Relaxed surfaces of Mn3ScN4 (Pm-3m)

Miller indices refer to the conventional cell with roughly a = 4.3 Å. A slab's termination, or an adsorbate's site, needn't be the most stable one. Unless it was free, the lattice is the bulk crystal's, which may come from another functional.

A (100) slab (9 Mn, 12 N and 3 Sc atoms, net moment 11.5 μB), relaxed in r2SCAN with the first 8 atoms held:
24
Lattice="4.2695 0 0 0 4.2966 0 0 0 25.6416" pbc="T T F"
N 0 0 11.747
Mn 2.135 0 11.747
Mn 0 2.148 11.747
N 2.135 2.148 11.747
Sc 0 0 13.895
N 2.135 0 13.895
N 0 2.148 13.895
Mn 2.135 2.148 13.895
N 0 0 7.392
Mn 2.135 0 7.413
Mn 0 2.148 7.477
N 2.135 2.148 7.593
Sc 0 0 9.583
Mn 2.135 2.148 9.616
N 2.135 0 9.708
N 0 2.148 9.663
N 2.135 2.148 15.94
Mn 2.135 0 16.024
Mn 0 2.148 16.044
N 0 0 16.064
N 2.135 0 18.04
N 0 2.148 18.13
Mn 2.135 2.148 18.066
Sc 0 0 18.173

A (310) slab (24 Mn, 32 N and 8 Sc atoms, net moment 31.8 μB), relaxed in r2SCAN with the first 20 atoms held:
64
Lattice="4.2695 0 0 0 13.5872 0 0 0 25.7698" pbc="T T F"
N 0 2.038 11.526
Mn 2.135 2.038 11.526
N 0 8.832 11.526
Mn 2.135 8.832 11.526
Mn 0 0 12.206
N 2.135 0 12.206
Sc 0 6.794 12.206
N 2.135 6.794 12.206
N 0 4.756 12.885
Mn 2.135 4.756 12.885
N 0 11.549 12.885
Mn 2.135 11.549 12.885
Sc 0 2.717 13.564
N 2.135 2.717 13.564
Mn 0 9.511 13.564
N 2.135 9.511 13.564
N 0 0.679 14.244
Mn 2.135 0.679 14.244
N 0 7.473 14.244
Mn 2.135 7.473 14.244
N 0 0.256 7.471
Mn 2.135 0.266 7.514
Sc 0 5.331 8.169
Mn 0 12.1 8.232
N 2.135 5.307 8.26
N 2.135 12.063 8.332
N 0 10.11 8.781
Mn 2.135 10.11 8.801
N 0 3.471 8.916
Mn 2.135 3.455 8.939
Sc 0 1.368 9.318
N 2.135 1.429 9.435
Mn 0 8.26 9.536
N 2.135 8.243 9.602
N 0 6.224 10.046
Mn 2.135 6.198 10.051
Mn 2.135 12.895 10.247
N 0 12.937 10.265
Mn 0 4.038 10.894
Sc 0 10.871 10.869
N 2.135 4.073 10.961
N 2.135 10.869 10.978
N 2.135 5.414 14.809
N 2.135 12.243 14.796
Mn 0 5.42 14.908
Sc 0 12.254 14.877
N 0 3.426 15.612
Mn 2.135 3.424 15.567
N 0 10.161 15.596
Mn 2.135 10.167 15.66
N 2.135 8.023 16.142
N 2.135 1.284 16.272
Sc 0 8.088 16.266
Mn 0 1.315 16.426
Mn 2.135 6.08 16.846
N 0 6.097 16.875
Mn 2.135 12.865 16.934
N 0 12.969 16.958
N 2.135 10.995 17.447
N 2.135 4.141 17.489
Mn 0 11.088 17.484
Sc 0 4.105 17.618
Mn 2.135 2.117 18.134
N 0 2.053 18.178
